Relaxed structures from a DFT study of these cases:
- an O vacancy with added Cl near the interface of amorphous HfO2 on amorphous In3GaZn2O8
- an O vacancy near the interface of amorphous HfO2 on amorphous In3GaZn2O8

They can include metastable forms and reference structures, such as a clean host or a free molecule. Learned potentials proposed many of the starting structures, and made any amorphous part.

A periodic cell (ClGa10Hf40In30O159Zn20, charge +1), relaxed in HSE06:
260
Lattice="11 0 0 0 11 0 0 0 26.6804" pbc="T T T"
O 4.351 5.766 0.339
In 1.719 9.241 0.284
O 5.055 0.01 0.535
O 3.474 8.275 0.729
Ga 0.837 4.071 0.752
O 10.511 5.386 0.922
In 9.646 1.819 0.96
Zn 5.065 1.875 1.089
O 0.41 7.779 1.129
O 7.022 5.309 1.439
Zn 6.912 7.403 1.438
O 7.445 9.65 1.479
O 8.867 7.349 1.599
In 9.628 9.391 1.805
O 0.598 2.59 1.915
O 0.71 10.197 1.928
In 1.888 0.932 1.958
O 1.941 5.051 1.977
In 4.84 9.506 1.962
In 3.66 6.512 2.109
Zn 7.222 0.406 2.273
In 8.892 5.262 2.343
O 3.552 2.15 2.408
Zn 5.928 4.121 2.437
Ga 0.735 6.451 2.404
O 9.245 0.403 2.482
O 6.42 2.27 2.519
O 9.16 3.201 2.768
O 5.372 7.618 2.768
O 3.11 10.398 2.95
Zn 3.014 3.801 3.272
O 2.123 7.334 3.284
O 4.596 5.022 3.453
O 5.771 10.695 3.533
O 10.505 5.936 3.659
In 1.554 9.225 3.742
Zn 4.237 0.862 3.803
O 10.277 9.089 3.907
Zn 7.759 2.412 3.954
In 10.983 3.385 3.981
O 7.902 5.615 4.235
O 0.635 1.31 4.303
In 9.944 0.113 4.522
In 5.763 6.56 4.648
In 9.233 7.372 4.655
O 1.844 3.942 4.778
O 8.004 0.651 4.923
O 7.27 8.068 4.86
In 6.61 9.904 5.288
O 3.454 1.342 5.445
O 9.811 3.712 5.646
O 7.078 3.062 5.671
O 3.852 6.878 5.739
Ga 8.083 4.635 5.839
O 1.849 9.158 5.806
In 1.51 1.252 6.227
In 2.598 5.246 6.196
O 6.301 5.463 6.318
O 4.716 9.696 6.32
O 10.679 0.033 6.531
O 9.871 7.909 6.544
Ga 3.377 8.425 6.593
Ga 4.219 0.407 6.834
Zn 5.481 3.556 6.81
In 7.593 1.367 6.924
Zn 0.281 9.161 6.959
O 7.424 10.308 7.155
O 5.536 1.54 7.365
O 1.003 5.552 7.436
O 3.798 4.187 7.454
O 8.76 5.304 7.47
In 10.572 4.006 7.639
O 2.695 0.347 7.832
O 0.83 2.301 7.921
Ga 9.088 7.066 7.929
O 9.074 2.258 8.011
Zn 6.421 6.014 8.12
O 2.958 8.098 8.415
In 10.319 0.545 8.565
O 6.313 4.002 8.742
O 7.489 7.584 8.716
O 0.52 9.723 8.868
Zn 1.358 6.685 8.971
In 7.002 9.719 9.064
O 10.344 7.017 9.28
Zn 5.367 1.304 9.379
Zn 2.06 2.046 9.404
In 2.621 9.96 9.446
In 4.311 4.435 9.479
O 7.24 1.013 9.585
In 8.055 3.323 9.551
O 4.864 10.382 9.586
O 5.294 6.366 9.724
O 9.07 9.983 9.7
O 10.022 4.231 9.765
O 3.967 2.458 9.905
O 2.667 5.628 10.144
Ga 10.51 8.768 10.266
O 10.383 1.2 10.51
In 3.713 7.375 10.559
O 2.265 0.508 10.748
O 1.276 7.869 10.732
Ga 9.746 5.902 10.772
O 7.909 5.277 10.979
In 6.945 7.098 10.973
O 6.562 9.109 11.096
In 8.481 0.505 11.184
O 1.578 2.991 11.166
O 9.099 7.638 11.347
O 8.384 2.636 11.546
In 10.53 3.047 11.594
O 3.469 9.12 11.564
Ga 5.073 10.137 11.559
Zn 0.706 0.404 11.857
In 3.526 1.957 11.944
In 1.989 4.843 11.998
O 10.827 9.663 12.048
O 3.959 4.096 12.12
O 10.879 5.256 12.115
O 5.393 0.903 12.213
Zn 7.452 4.037 12.398
O 5.252 6.812 12.461
In 1.39 8.338 12.766
O 8.051 10.688 13.002
In 9.139 8.787 13.1
O 10.779 1.559 13.162
Ga 4.803 5.213 13.272
O 2.212 6.452 13.47
O 2.595 1.015 13.565
O 5.174 9.869 13.645
O 6.222 4.151 13.742
O 1.24 3.922 13.931
O 10.71 7.573 13.905
Zn 5.824 8.04 13.927
Cl 9.07 4.359 14.056
O 7.695 7.76 14.091
Hf 6.36 0.408 14.2
Hf 0.249 5.706 14.382
Zn 3.37 10.398 14.354
Zn 9.793 0.769 14.726
Hf 1.196 2.066 14.691
O 2.259 8.788 14.676
O 5.241 1.942 15.087
O 4.308 5.372 15.054
O 8.073 0.475 15.382
Hf 3.131 7.042 15.44
O 0.485 10.963 15.386
Zn 8.305 6.769 15.573
O 10.481 2.461 15.724
O 4.906 8.014 15.669
Hf 5.828 3.926 15.757
O 1.54 5.882 15.994
O 10.005 5.841 16.103
O 2.472 2.419 16.235
O 5.865 10.778 16.176
O 3.112 10.761 16.304
O 7.484 2.824 16.414
O 7.001 5.445 16.388
Hf 9.282 3.833 16.598
Hf 1.368 9.775 16.675
Hf 4.355 1.249 16.843
O 7.653 7.946 17.074
Hf 5.817 8.955 17.205
Hf 7.78 0.934 17.315
O 4.69 3.416 17.326
O 2.504 7.876 17.319
O 10.78 8.269 17.388
O 0.146 4.157 17.685
O 9.471 10.72 17.684
Hf 0.682 6.452 17.769
Hf 2.027 3.345 17.927
O 9.263 2.142 18.235
O 5.948 1.286 18.323
O 8.662 4.713 18.289
Hf 7.082 6.056 18.358
O 5.316 7.402 18.431
Hf 9.039 8.834 18.364
O 4.505 9.904 18.533
O 7.224 10.041 18.519
O 1.286 10.697 18.472
O 3.378 1.921 18.682
O 2.209 5.197 18.773
O 0.918 2.15 19.14
Hf 10.501 0.59 19.238
O 5.989 4.829 19.33
Hf 3.629 8.16 19.406
Hf 5.255 3.017 19.454
Hf 10.083 3.701 19.518
O 8.356 7.214 19.517
O 10.695 5.885 19.572
O 1.495 7.709 19.738
O 10.035 9.511 20.001
Hf 5.9 10.707 20.041
Hf 2.512 0.692 20.089
O 6.836 2.456 20.517
O 4.522 1.044 20.728
O 9.851 1.949 20.721
Hf 1.547 5.789 20.698
O 3.629 6.597 20.702
O 2.716 9.715 20.732
O 8.738 4.512 20.792
O 5.078 9.043 20.914
O 0.655 0.195 21.007
O 0.518 3.993 21.075
O 4.318 3.7 21.164
Hf 9.3 6.368 21.181
Hf 0.713 9.088 21.205
O 7.334 10.649 21.385
O 2.316 1.926 21.725
O 0.118 6.996 21.912
Hf 7.478 3.493 22.02
Hf 0.34 2.132 22.107
O 8.038 7.632 22.12
Hf 4.409 5.499 22.257
O 6.423 5.223 22.405
O 2.273 5.646 22.581
Hf 3.913 9.139 22.608
Hf 4.163 2.15 22.666
Hf 8.213 9.546 22.683
O 1.972 8.572 22.828
O 10.229 9.418 22.803
O 4.217 0.034 23.126
O 8.868 5.396 23.117
O 6.198 2.36 23.274
O 8.893 2.629 23.292
O 4.816 7.381 23.291
O 4.046 4.047 23.648
O 0.612 0.675 23.735
O 0.437 3.242 23.832
Hf 7.268 6.604 23.826
Hf 1.357 6.886 23.858
O 7.289 8.662 24.284
O 8.627 10.928 24.266
O 3.218 1.822 24.569
Hf 9.732 4.208 24.558
Hf 7.538 1.71 24.697
Hf 10.52 10.251 24.705
O 10.937 5.917 24.923
O 3.754 9.202 24.855
O 6.145 0.199 24.954
O 5.758 5.804 25.009
O 2.816 6.316 25.072
Hf 4.136 0.115 25.272
Hf 1.186 1.898 25.279
O 0.601 8.514 25.253
O 8.055 3.513 25.504
O 8.404 6.273 25.518
Hf 3.863 4.338 25.615
Hf 4.498 7.396 25.605
Hf 7.304 9.894 26.09
O 10.86 0.568 26.209
O 10.605 3.118 26.213
O 9.31 9.153 26.228
O 2.173 3.513 26.285
Zn 6.775 4.7 26.312
O 5.286 3.184 26.396
Hf 10.029 7.111 26.376
O 2.388 0.291 26.52
O 6.048 8.306 26.571
O 7.952 0.966 26.652
